Relaxed structures from a DFT study of Cu substituting for Si at the (101) twin boundary in MnP-type NiSi

They can include metastable forms and reference structures, such as a clean host or a free molecule. Learned potentials proposed many of the starting structures, and made any amorphous part.

A slab (CuNi112Si111), relaxed in r2SCAN with the first 40 atoms held:
224
Lattice="6.6893 7.5588 0 -6.6893 7.5588 0 0 0 38.27" pbc="T T F"
Ni -0.835 4.032 16.086
Ni -0.835 11.591 16.086
Ni 2.51 3.987 16.232
Si -2.513 5.596 16.167
Si 0.843 5.596 16.166
Si 4.176 5.596 16.167
Ni 2.51 11.546 16.232
Si 0.843 13.155 16.166
Ni -5.717 7.916 16.297
Ni -2.641 7.917 16.297
Ni 0.972 7.916 16.297
Ni 4.048 7.916 16.297
Ni -2.233 2.606 17.647
Ni 0.563 2.605 17.648
Ni -2.233 10.165 17.647
Ni 0.563 10.163 17.648
Si -0.835 8.24 17.679
Si 5.854 8.24 17.679
Si -4.179 8.942 17.774
Si 2.51 8.942 17.774
Si -4.178 5.164 18.203
Si 2.511 5.164 18.203
Si -0.835 4.461 18.295
Ni -2.232 6.383 18.331
Ni 0.562 6.382 18.329
Ni 4.457 6.383 18.331
Si -0.835 12.02 18.295
Ni 0.562 13.941 18.329
Ni -2.638 4.144 19.686
Ni 0.971 4.143 19.681
Ni -2.638 11.704 19.686
Ni 0.971 11.702 19.681
Si 0.845 1.825 19.814
Ni -4.18 7.777 19.752
Ni 2.509 7.777 19.752
Si -2.514 9.383 19.81
Si 0.845 9.383 19.814
Si 4.175 9.383 19.81
Ni -0.833 7.823 19.89
Ni 5.856 7.823 19.89
Ni -0.835 3.483 6.493
Ni 2.509 3.48 6.497
Si -4.18 5.721 6.549
Si 2.511 5.721 6.549
Ni -5.85 7.279 6.548
Ni -2.512 7.28 6.549
Ni 0.842 7.279 6.548
Ni 4.18 7.279 6.549
Ni -0.835 11.04 6.493
Ni 2.509 11.039 6.497
Si -0.835 5.726 6.551
Si -0.835 13.282 6.55
Si -0.835 1.274 7.085
Si -4.181 8.832 7.094
Si -0.836 8.831 7.086
Si 2.51 8.832 7.095
Si -2.506 3.148 7.88
Si 0.835 3.148 7.88
Si -2.506 10.706 7.88
Si 0.835 10.706 7.88
Si -2.507 6.268 8.539
Si 0.837 6.268 8.539
Si 4.184 6.268 8.539
Si 0.836 13.827 8.539
Ni -0.835 4.717 8.749
Ni 2.51 4.717 8.748
Ni -0.834 12.274 8.749
Ni 2.509 12.275 8.748
Ni 0.831 0.974 8.789
Ni -2.503 8.533 8.788
Ni 0.832 8.533 8.788
Ni 4.188 8.533 8.788
Ni -4.18 6.922 10.15
Ni 2.51 6.922 10.15
Ni -2.508 3.211 10.178
Ni 0.836 3.211 10.178
Ni -0.835 6.919 10.156
Ni 5.854 6.919 10.156
Ni -2.508 10.769 10.178
Ni 0.836 10.769 10.178
Si -0.837 1.619 10.32
Si -4.181 9.183 10.303
Si -0.837 9.178 10.319
Si 2.509 9.183 10.303
Si -0.834 4.714 10.988
Si 2.511 4.719 10.983
Si -0.834 12.272 10.988
Si 2.511 12.278 10.983
Si -5.854 6.637 11.705
Si -2.505 6.638 11.705
Si 0.836 6.638 11.704
Si 4.184 6.638 11.705
Si 0.837 2.176 12.283
Si -2.505 9.734 12.283
Si 0.837 9.734 12.283
Si 4.184 9.734 12.283
Ni -4.179 8.157 12.445
Ni 2.51 8.157 12.445
Ni -0.834 8.155 12.487
Ni 5.856 8.155 12.488
Ni -2.512 4.43 12.55
Ni 0.845 4.431 12.55
Ni -2.512 11.989 12.551
Ni 0.845 11.99 12.551
Ni -0.836 2.787 13.848
Ni -0.836 10.346 13.848
Ni -4.18 10.383 13.854
Ni 2.509 10.383 13.854
Ni -5.858 6.643 13.975
Ni -2.504 6.643 13.975
Ni 0.832 6.643 13.975
Ni 4.186 6.642 13.975
Si -0.835 5.077 14.112
Si -0.835 12.636 14.112
Si -4.18 5.074 14.173
Si 2.509 5.074 14.173
Si -4.18 8.181 14.673
Si 2.51 8.181 14.673
Si -0.835 8.145 14.798
Si 5.854 8.145 14.798
Si 0.834 2.522 15.406
Si -2.506 10.081 15.405
Si 0.835 10.081 15.405
Si 4.183 10.08 15.405
Si -2.506 6.311 20.573
Si 0.834 6.308 20.571
Si 4.185 6.311 20.573
Si 0.834 13.866 20.57
Si -0.833 4.374 21.181
Si -0.833 11.933 21.181
Si 2.508 4.41 21.304
Si 2.508 11.969 21.304
Si -4.181 8.863 21.809
Si 2.512 8.864 21.807
Si -0.833 1.306 21.867
Si -0.837 8.866 21.865
Ni -2.502 2.871 22.005
Ni 0.833 2.871 22.005
Ni -2.505 10.43 22.005
Ni 0.832 10.431 22.003
Ni -4.184 6.611 22.126
Ni -0.835 6.577 22.129
Ni 2.508 6.612 22.124
Ni -0.832 14.135 22.131
Ni -5.844 8.222 23.443
Ni -2.516 8.217 23.43
Ni 0.845 8.226 23.426
Ni 4.181 8.217 23.43
Ni -0.83 4.38 23.49
Ni 2.507 4.381 23.532
Ni -0.829 11.943 23.492
Ni 2.505 11.944 23.533
Si -2.503 5.953 23.681
Si 0.837 5.97 23.695
Si 4.183 5.954 23.682
Si 0.836 13.529 23.704
Si -2.513 2.86 24.271
Si 0.835 2.87 24.278
Si -2.499 10.419 24.271
Si 0.835 10.427 24.27
Si -0.83 0.942 25.002
Si -4.182 8.507 25.008
Si -0.828 8.5 24.992
Si 2.504 8.504 24.998
Si -4.187 5.415 25.664
Si -0.817 5.419 25.653
Si 2.487 5.426 25.668
Si -0.83 12.968 25.651
Ni -0.848 3.152 25.827
Ni 2.521 3.155 25.833
Ni -5.854 6.99 25.84
Ni -2.511 6.996 25.766
Ni 0.834 6.999 25.782
Ni 4.185 6.996 25.767
Ni -0.83 10.719 25.829
Ni 2.504 10.721 25.835
Ni 0.834 4.744 27.175
Ni -2.496 4.761 27.202
Ni 4.176 4.761 27.202
Ni -0.889 8.502 27.238
Ni 2.565 8.502 27.24
Ni 0.836 12.32 27.232
Ni -4.205 8.469 27.276
Ni 5.88 8.469 27.273
Si 0.838 2.514 27.399
Si 0.838 9.99 27.406
Si -2.527 10.078 27.433
Si 4.201 10.078 27.433
Si 4.142 6.95 28.008
Si -2.464 6.951 28.008
Si -5.853 6.965 28.203
Cu 0.837 7.026 28.347
Si -4.167 5.028 28.806
Si -0.791 5.154 28.774
Si 2.465 5.154 28.77
Si -0.847 12.588 28.808
Si -0.837 1.991 29.318
Si -4.181 9.549 29.326
Si -0.871 9.52 29.283
Si 2.544 9.519 29.289
Ni 0.837 3.526 29.454
Ni 0.837 11.029 29.482
Ni -2.479 3.559 29.61
Ni -2.537 11.118 29.61
Ni -3.945 7.244 29.685
Ni 5.621 7.244 29.686
Ni -1.235 7.284 29.865
Ni 2.913 7.283 29.864
Ni -0.397 5.131 30.983
Ni 2.078 5.132 30.979
Si -2.523 5.723 31.005
Si 4.202 5.723 31.006
Si 0.838 7.132 30.958
Ni -0.398 12.662 31.012
Ni 2.078 12.664 31.009
Si -5.852 7.067 31.061
Si -2.516 8.92 31.147
Si 4.197 8.92 31.147
Ni -0.332 1.471 31.397
Ni -4.674 9.021 31.409
Ni -0.342 9.104 31.378
Ni 2.024 9.096 31.389
Si 0.847 3.372 31.805
Si 0.846 10.958 31.873

A slab (CuNi112Si111), relaxed in r2SCAN with the first 40 atoms held:
224
Lattice="6.6893 7.5588 0 -6.6893 7.5588 0 0 0 38.27" pbc="T T F"
Ni -0.835 4.032 16.086
Ni -0.835 11.591 16.086
Ni 2.51 3.987 16.232
Si -2.513 5.596 16.167
Si 0.843 5.596 16.166
Si 4.176 5.596 16.167
Ni 2.51 11.546 16.232
Si 0.843 13.155 16.166
Ni -5.717 7.916 16.297
Ni -2.641 7.917 16.297
Ni 0.972 7.916 16.297
Ni 4.048 7.916 16.297
Ni -2.233 2.606 17.647
Ni 0.563 2.605 17.648
Ni -2.233 10.165 17.647
Ni 0.563 10.163 17.648
Si -0.835 8.24 17.679
Si 5.854 8.24 17.679
Si -4.179 8.942 17.774
Si 2.51 8.942 17.774
Si -4.178 5.164 18.203
Si 2.511 5.164 18.203
Si -0.835 4.461 18.295
Ni -2.232 6.383 18.331
Ni 0.562 6.382 18.329
Ni 4.457 6.383 18.331
Si -0.835 12.02 18.295
Ni 0.562 13.941 18.329
Ni -2.638 4.144 19.686
Ni 0.971 4.143 19.681
Ni -2.638 11.704 19.686
Ni 0.971 11.702 19.681
Si 0.845 1.825 19.814
Ni -4.18 7.777 19.752
Ni 2.509 7.777 19.752
Si -2.514 9.383 19.81
Si 0.845 9.383 19.814
Si 4.175 9.383 19.81
Ni -0.833 7.823 19.89
Ni 5.856 7.823 19.89
Ni -0.835 3.483 6.493
Ni 2.509 3.48 6.497
Si -4.18 5.721 6.549
Si 2.51 5.721 6.549
Ni -5.849 7.279 6.548
Ni -2.512 7.28 6.549
Ni 0.841 7.279 6.548
Ni 4.179 7.279 6.549
Ni -0.835 11.04 6.493
Ni 2.509 11.039 6.497
Si -0.836 5.725 6.551
Si -0.835 13.283 6.551
Si -0.835 1.274 7.085
Si -4.181 8.832 7.094
Si -0.836 8.832 7.086
Si 2.51 8.832 7.095
Si -2.506 3.148 7.88
Si 0.835 3.147 7.88
Si -2.506 10.707 7.88
Si 0.835 10.706 7.88
Si -2.506 6.268 8.539
Si 0.837 6.268 8.539
Si 4.184 6.268 8.539
Si 0.837 13.827 8.539
Ni -0.835 4.716 8.749
Ni 2.51 4.717 8.748
Ni -0.835 12.275 8.749
Ni 2.51 12.276 8.748
Ni 0.831 0.974 8.788
Ni -2.503 8.533 8.788
Ni 0.832 8.533 8.789
Ni 4.187 8.533 8.788
Ni -4.18 6.922 10.15
Ni 2.51 6.922 10.15
Ni -2.508 3.211 10.178
Ni 0.836 3.211 10.178
Ni -0.835 6.919 10.156
Ni 5.854 6.919 10.156
Ni -2.508 10.77 10.178
Ni 0.836 10.77 10.178
Si -0.837 1.619 10.32
Si -4.181 9.183 10.303
Si -0.837 9.178 10.32
Si 2.509 9.183 10.303
Si -0.834 4.714 10.988
Si 2.511 4.719 10.983
Si -0.834 12.272 10.988
Si 2.511 12.278 10.983
Si -5.854 6.637 11.704
Si -2.505 6.638 11.705
Si 0.835 6.638 11.704
Si 4.184 6.638 11.705
Si 0.837 2.176 12.283
Si -2.505 9.734 12.283
Si 0.837 9.735 12.283
Si 4.184 9.734 12.283
Ni -4.18 8.157 12.445
Ni 2.51 8.157 12.445
Ni -0.834 8.156 12.488
Ni 5.856 8.156 12.488
Ni -2.512 4.431 12.551
Ni 0.845 4.431 12.551
Ni -2.512 11.989 12.551
Ni 0.845 11.99 12.551
Ni -0.836 2.787 13.848
Ni -0.836 10.346 13.849
Ni -4.18 10.383 13.854
Ni 2.509 10.383 13.854
Ni -5.858 6.643 13.975
Ni -2.504 6.643 13.975
Ni 0.832 6.643 13.975
Ni 4.186 6.643 13.975
Si -0.836 5.077 14.112
Si -0.835 12.636 14.112
Si -4.18 5.074 14.173
Si 2.51 5.074 14.173
Si -4.18 8.181 14.673
Si 2.51 8.181 14.673
Si -0.835 8.145 14.798
Si 5.854 8.145 14.798
Si 0.834 2.522 15.405
Si -2.506 10.081 15.405
Si 0.835 10.081 15.405
Si 4.183 10.08 15.405
Si -2.505 6.311 20.574
Si 0.836 6.308 20.569
Si 4.185 6.31 20.57
Si 0.832 13.866 20.569
Si -0.833 4.373 21.18
Si -0.834 11.93 21.177
Si 2.508 4.407 21.302
Si 2.508 11.969 21.304
Si -4.184 8.863 21.809
Si 2.514 8.863 21.808
Si -0.841 1.307 21.866
Si -0.83 8.865 21.867
Ni -2.504 2.873 22.012
Ni 0.829 2.87 22.007
Ni -2.503 10.427 22.003
Ni 0.836 10.429 22.007
Ni -4.187 6.614 22.123
Ni -0.829 6.578 22.128
Ni 2.51 6.611 22.123
Ni -0.837 14.135 22.128
Ni -5.863 8.219 23.442
Ni -2.512 8.215 23.426
Ni 0.861 8.22 23.442
Ni 4.176 8.221 23.443
Ni -0.827 4.381 23.493
Ni 2.51 4.375 23.529
Ni -0.833 11.934 23.488
Ni 2.504 11.941 23.535
Si -2.505 5.953 23.669
Si 0.843 5.965 23.689
Si 4.184 5.956 23.677
Si 0.83 13.524 23.69
Si -2.506 2.87 24.281
Si 0.827 2.862 24.276
Si -2.506 10.413 24.266
Si 0.842 10.421 24.276
Si -4.189 8.495 24.988
Si -0.825 8.489 24.983
Si 2.517 8.513 25.026
Si 5.848 8.508 25.021
Si -0.823 5.411 25.639
Si 2.513 5.407 25.642
Si -0.841 12.958 25.627
Si -4.195 5.42 25.653
Ni 2.505 3.147 25.835
Ni -0.84 3.156 25.849
Ni -5.878 6.995 25.824
Ni -2.507 6.994 25.764
Ni 0.857 6.994 25.824
Ni 4.181 6.997 25.78
Ni -0.833 10.703 25.829
Ni 2.511 10.718 25.854
Ni 4.185 4.747 27.195
Ni -2.506 4.755 27.194
Ni 0.862 4.78 27.204
Ni -4.199 8.475 27.242
Ni -0.815 8.475 27.242
Ni 0.81 12.339 27.204
Ni 2.533 8.497 27.303
Ni 5.831 8.497 27.303
Si 0.813 2.504 27.415
Si -2.507 10.058 27.394
Si 0.861 10.062 27.415
Si 4.181 10.088 27.489
Si 4.182 6.923 28.022
Si -2.507 6.954 27.995
Si -5.914 6.987 28.151
Si 0.898 6.986 28.151
Si -4.196 5.075 28.745
Si -0.819 5.074 28.745
Si 2.519 5.038 28.82
Si -0.845 12.598 28.82
Si -4.142 9.562 29.253
Si -0.874 9.562 29.252
Si -0.844 1.968 29.471
Ni 0.839 3.514 29.463
Si 2.515 9.526 29.471
Ni 0.834 11.073 29.463
Ni -2.509 3.629 29.592
Ni -4.107 7.262 29.568
Ni -0.909 7.262 29.569
Ni -2.508 11.136 29.617
Ni 2.708 7.204 29.684
Ni 5.654 7.204 29.685
Cu -2.508 8.688 30.806
Ni -0.518 5.151 30.95
Si 4.18 5.741 30.879
Ni 2.024 5.072 31.046
Ni -4.5 5.151 30.95
Si -2.509 6.173 30.978
Ni -0.353 12.632 31.046
Si 0.817 7.049 31.108
Si -5.834 7.05 31.108
Ni -4.874 9.127 31.23
Ni -0.143 9.127 31.23
Si 4.181 9.714 31.385
Ni -0.521 1.273 31.593
Ni 2.193 8.831 31.593
Si 0.456 3.288 31.738
Si 1.219 10.847 31.737

A slab (CuNi112Si111), relaxed in r2SCAN with the first 40 atoms held:
224
Lattice="6.6893 7.5588 0 -6.6893 7.5588 0 0 0 38.27" pbc="T T F"
Ni -0.835 4.032 16.086
Ni -0.835 11.591 16.086
Ni 2.51 3.987 16.232
Si -2.513 5.596 16.167
Si 0.843 5.596 16.166
Si 4.176 5.596 16.167
Ni 2.51 11.546 16.232
Si 0.843 13.155 16.166
Ni -5.717 7.916 16.297
Ni -2.641 7.917 16.297
Ni 0.972 7.916 16.297
Ni 4.048 7.916 16.297
Ni -2.233 2.606 17.647
Ni 0.563 2.605 17.648
Ni -2.233 10.165 17.647
Ni 0.563 10.163 17.648
Si -0.835 8.24 17.679
Si 5.854 8.24 17.679
Si -4.179 8.942 17.774
Si 2.51 8.942 17.774
Si -4.178 5.164 18.203
Si 2.511 5.164 18.203
Si -0.835 4.461 18.295
Ni -2.232 6.383 18.331
Ni 0.562 6.382 18.329
Ni 4.457 6.383 18.331
Si -0.835 12.02 18.295
Ni 0.562 13.941 18.329
Ni -2.638 4.144 19.686
Ni 0.971 4.143 19.681
Ni -2.638 11.704 19.686
Ni 0.971 11.702 19.681
Si 0.845 1.825 19.814
Ni -4.18 7.777 19.752
Ni 2.509 7.777 19.752
Si -2.514 9.383 19.81
Si 0.845 9.383 19.814
Si 4.175 9.383 19.81
Ni -0.833 7.823 19.89
Ni 5.856 7.823 19.89
Ni -0.835 3.483 6.493
Ni 2.509 3.48 6.496
Si -4.18 5.721 6.548
Si 2.511 5.721 6.549
Ni -5.849 7.279 6.548
Ni -2.512 7.28 6.549
Ni 0.842 7.28 6.548
Ni 4.18 7.279 6.549
Ni -0.835 11.04 6.493
Ni 2.509 11.039 6.496
Si -0.835 5.726 6.551
Si -0.835 13.283 6.55
Si -0.835 1.274 7.085
Si -4.181 8.832 7.094
Si -0.836 8.831 7.086
Si 2.51 8.832 7.094
Si -2.506 3.148 7.88
Si 0.835 3.148 7.88
Si -2.506 10.707 7.88
Si 0.836 10.706 7.88
Si -2.506 6.268 8.539
Si 0.837 6.268 8.538
Si 4.184 6.268 8.539
Si 0.837 13.827 8.539
Ni -0.835 4.717 8.748
Ni 2.51 4.717 8.748
Ni -0.834 12.275 8.749
Ni 2.51 12.276 8.748
Ni 0.831 0.975 8.788
Ni -2.503 8.533 8.788
Ni 0.832 8.533 8.788
Ni 4.188 8.534 8.788
Ni -4.18 6.922 10.15
Ni 2.51 6.922 10.15
Ni -2.508 3.211 10.178
Ni 0.836 3.211 10.178
Ni -0.835 6.92 10.156
Ni 5.854 6.92 10.156
Ni -2.508 10.77 10.178
Ni 0.836 10.77 10.178
Si -0.837 1.619 10.32
Si -4.181 9.183 10.303
Si -0.837 9.178 10.319
Si 2.509 9.183 10.303
Si -0.834 4.714 10.988
Si 2.511 4.719 10.983
Si -0.834 12.272 10.988
Si 2.511 12.278 10.983
Si -5.854 6.637 11.704
Si -2.505 6.638 11.705
Si 0.836 6.638 11.704
Si 4.184 6.638 11.705
Si 0.837 2.176 12.283
Si -2.505 9.734 12.283
Si 0.837 9.735 12.283
Si 4.184 9.734 12.283
Ni -4.18 8.158 12.445
Ni 2.51 8.157 12.445
Ni -0.833 8.156 12.487
Ni 5.856 8.156 12.488
Ni -2.512 4.43 12.55
Ni 0.845 4.431 12.551
Ni -2.512 11.989 12.55
Ni 0.845 11.99 12.551
Ni -0.836 2.787 13.849
Ni -0.836 10.346 13.848
Ni -4.18 10.383 13.854
Ni 2.509 10.383 13.854
Ni -5.858 6.643 13.975
Ni -2.504 6.643 13.975
Ni 0.832 6.643 13.975
Ni 4.186 6.643 13.975
Si -0.836 5.077 14.112
Si -0.835 12.636 14.112
Si -4.18 5.074 14.173
Si 2.51 5.074 14.173
Si -4.18 8.181 14.673
Si 2.51 8.181 14.673
Si -0.835 8.146 14.798
Si 5.854 8.145 14.798
Si 0.835 2.522 15.406
Si -2.506 10.081 15.405
Si 0.834 10.081 15.405
Si 4.183 10.08 15.405
Si -2.503 6.31 20.572
Si 0.833 6.307 20.569
Si 4.185 6.311 20.573
Si 0.833 13.867 20.57
Si -0.833 4.37 21.181
Si -0.834 11.932 21.178
Si 2.507 4.409 21.303
Si 2.509 11.967 21.302
Si -4.182 8.864 21.808
Si 2.511 8.866 21.807
Si -0.833 1.305 21.872
Si -0.836 8.865 21.868
Ni -2.502 2.869 22.013
Ni 0.832 2.869 22.012
Ni -2.505 10.43 22.007
Ni 0.831 10.431 22.002
Ni -4.182 6.613 22.12
Ni -0.832 6.576 22.128
Ni 2.505 6.614 22.12
Ni -0.834 14.138 22.129
Ni -2.52 8.218 23.429
Ni 0.853 8.219 23.433
Ni 4.169 8.223 23.439
Ni -0.827 4.375 23.491
Ni 2.507 4.375 23.53
Ni -5.838 8.223 23.451
Ni -0.83 11.941 23.487
Ni 2.504 11.94 23.53
Si -2.506 5.95 23.669
Si 0.842 5.965 23.695
Si 4.179 5.955 23.669
Si 0.839 13.529 23.689
Si -2.515 2.865 24.284
Si 0.847 2.868 24.291
Si -2.508 10.421 24.272
Si 0.831 10.425 24.271
Si -0.833 0.943 25.001
Si -4.175 8.509 25.026
Si -0.824 8.502 24.972
Si 2.494 8.512 25.021
Si -4.177 5.42 25.645
Si -0.827 5.405 25.627
Si -0.836 12.974 25.629
Si 2.497 5.402 25.655
Ni -0.841 3.15 25.84
Ni -5.85 7.002 25.83
Ni -2.497 6.996 25.752
Ni 0.841 6.978 25.829
Ni 4.169 6.999 25.754
Ni -0.844 10.717 25.825
Ni 2.537 3.146 25.866
Ni 2.487 10.715 25.852
Ni -2.489 4.745 27.185
Ni 4.185 4.743 27.178
Ni 0.812 4.795 27.227
Ni -0.799 8.466 27.194
Ni 0.843 12.399 27.186
Ni -4.157 8.494 27.293
Ni 2.457 8.48 27.29
Ni 5.855 8.483 27.266
Si 0.852 2.505 27.401
Si 4.138 10.055 27.444
Si 0.784 10.089 27.455
Si -2.415 10.058 27.574
Si 4.175 6.935 27.974
Si -2.439 6.972 27.982
Si -5.841 7.009 28.191
Si 0.765 7.026 28.219
Si -0.868 5.015 28.829
Si -4.117 5.112 28.774
Si 2.505 5.061 28.768
Si -0.864 12.59 28.776
Si -0.872 2.015 29.286
Ni 0.835 3.508 29.449
Si 2.421 9.534 29.411
Si -4.172 9.563 29.378
Cu -0.761 9.551 29.4
Ni 0.945 11.236 29.367
Ni -2.563 3.529 29.627
Ni -3.901 7.244 29.675
Ni 2.733 7.237 29.664
Ni 5.621 7.263 29.668
Ni -2.571 11.2 29.66
Ni -1.123 7.145 29.79
Si 4.202 5.784 30.929
Ni -0.4 4.978 31.044
Ni 2.118 5.091 30.984
Si -2.502 5.704 30.998
Si -5.858 7.03 31.032
Si 0.819 6.952 31.036
Si -2.419 8.909 30.984
Ni -0.403 12.622 30.963
Ni 2.087 12.655 31.015
Si 4.213 8.966 31.13
Ni -0.276 1.49 31.333
Ni 2.052 8.816 31.507
Ni -4.574 8.869 31.474
Si 0.8 10.716 31.557
Ni -0.342 8.781 31.655
Si 1.062 3.268 31.785
